Relaxed structures from a DFT study of these cases:
- an inhibitor layer of methoxytrimethylsilane (bound by SiMe3(OMe) + H* → SiC3H9* + CH4O) on amorphous SiO2 with 4.1 OH per nm²
- a full inhibitor layer of methoxytrimethylsilane (bound by SiMe3(OMe) + H* → SiC3H9* + CH4O) on amorphous SiO2 with 4.1 OH per nm²

They can include metastable forms and reference structures, such as a clean host or a free molecule. Learned potentials proposed many of the starting structures, and made any amorphous part.

A slab (C9H36O60Si32), relaxed in r2SCAN+rVV10 with the first 34 atoms held:
137
Lattice="12.0481 0 0 -0.1842 12.0409 0 0 0 27.5" pbc="T T F"
H 6.495 8.504 6
H 1.397 2.37 6.221
H 5.891 4.253 6.189
H 11.44 11.547 6.235
O 0.269 11.591 6.618
O 0.771 2.226 6.933
O 8.161 3.645 7.092
H 10.633 4.226 7.212
Si 6.606 3.958 7.436
Si 6.571 8.685 7.449
Si 0.771 0.764 7.654
O 7.192 10.182 7.743
H 2.94 4.14 7.884
Si 9.444 3.98 8.027
O 5.941 2.668 8.148
O 7.549 7.546 8.092
O 5.076 8.57 8.086
O 2.237 0.405 8.21
O 6.488 5.182 8.481
O 9.145 0.083 8.704
O 11.695 0.874 8.784
O 9.067 5.368 8.81
O 3.884 10.753 8.875
O 9.703 2.679 8.951
Si 7.654 6.183 8.968
Si 7.948 10.878 9
Si 3.326 0.06 9.347
Si 10.2 1.178 9.301
Si 4.285 9.267 9.312
O 8.806 9.659 9.647
O 2.968 8.441 9.835
O 6.863 11.426 10.101
O 5.329 9.28 10.562
O 2.308 11.819 10.685
Si 3.014 4.302 9.326
O 3.046 5.899 9.447
O 4.472 1.16 9.661
Si 5.356 2.515 9.656
O 4.373 3.739 9.992
O 1.795 3.618 10.147
O 7.289 6.452 10.516
Si 2.863 7.017 10.566
O 6.543 2.638 10.756
O 10.336 1.1 10.908
Si 9.211 9.479 11.212
O 1.416 6.769 11.254
O 10.691 10.014 11.507
O 11.738 3.275 11.554
O 4.141 7.036 11.581
O 9.04 3.186 11.75
Si 1.306 3.324 11.667
O 9.007 7.962 11.703
Si 7.113 11.476 11.72
Si 10.451 2.374 11.917
Si 7.67 7.078 11.943
Si 4.972 8.404 11.918
Si 7.599 2.463 11.965
Si 1.995 0.292 12.13
O 7.898 0.88 12.069
O 8.202 10.368 12.092
O 1.97 1.927 12.198
O 0.311 11.829 12.375
O 6.411 7.963 12.53
O 1.717 4.58 12.641
Si 1.185 6.127 12.732
Si 11.379 10.64 12.833
O 5.915 11.217 12.784
O 3.991 9.253 12.877
O 7.983 5.952 13.047
O 11.726 6.135 13.325
O 2.741 11.617 13.253
O 10.691 1.88 13.425
O 7.06 2.874 13.438
O 0.177 9.394 13.428
O 1.946 7.22 13.679
O 10.303 11.321 13.856
Si 3.351 10.282 13.955
Si 1.133 8.474 14.363
Si 5.925 11.321 14.429
Si 10.206 0.769 14.497
Si 8.349 6.163 14.621
H 4.237 3.548 14.693
O 9.715 7.033 14.716
O 6.081 0.847 14.812
O 8.658 1.151 14.82
Si 7.251 1.951 14.776
H 5.179 5.04 14.827
H 6.645 7.573 14.822
Si 11.243 6.53 14.854
O 2.269 9.498 14.882
H 1.975 1.649 14.96
O 4.517 10.734 14.957
H 0.903 3.054 15.121
O 7.118 10.525 15.146
C 4.6 4.306 15.392
O 8.716 4.795 15.39
O 7.117 6.924 15.355
O 0.139 7.744 15.415
C 1.444 2.282 15.674
H 8.038 4.163 15.71
H 3.724 4.82 15.797
O 11.006 0.884 15.868
H 10.559 4.768 15.916
O 11.387 5.272 15.856
O 7.023 2.92 16.055
H 9.94 10.104 16.229
H 2.198 2.791 16.279
H 9.221 8.516 16.481
H 1.264 11.183 16.535
Si 0.287 1.313 16.759
Si 5.618 3.562 16.759
C 9.22 9.545 16.833
Si 7.536 10.309 16.764
H 4.384 1.413 16.959
H 6.137 8.276 17.111
H 8.594 0.538 17.336
C 0.887 11.783 17.366
H 6.839 0.47 17.532
H 6.756 5.642 17.477
H 5.253 9.751 17.531
C 4.692 2.21 17.638
C 6.228 9.259 17.572
C 7.58 11.947 17.654
H 11.411 3.343 17.819
H 9.577 9.553 17.867
H 0.172 11.17 17.919
C 6.222 4.829 17.97
H 1.731 11.993 18.028
H 3.792 2.631 18.094
C 11.733 2.362 18.173
H 5.287 1.772 18.442
H 5.377 5.27 18.505
H 6.479 9.106 18.625
H 10.896 1.891 18.694
H 6.885 4.377 18.711
H 7.701 11.75 18.724
H 0.482 2.526 18.901
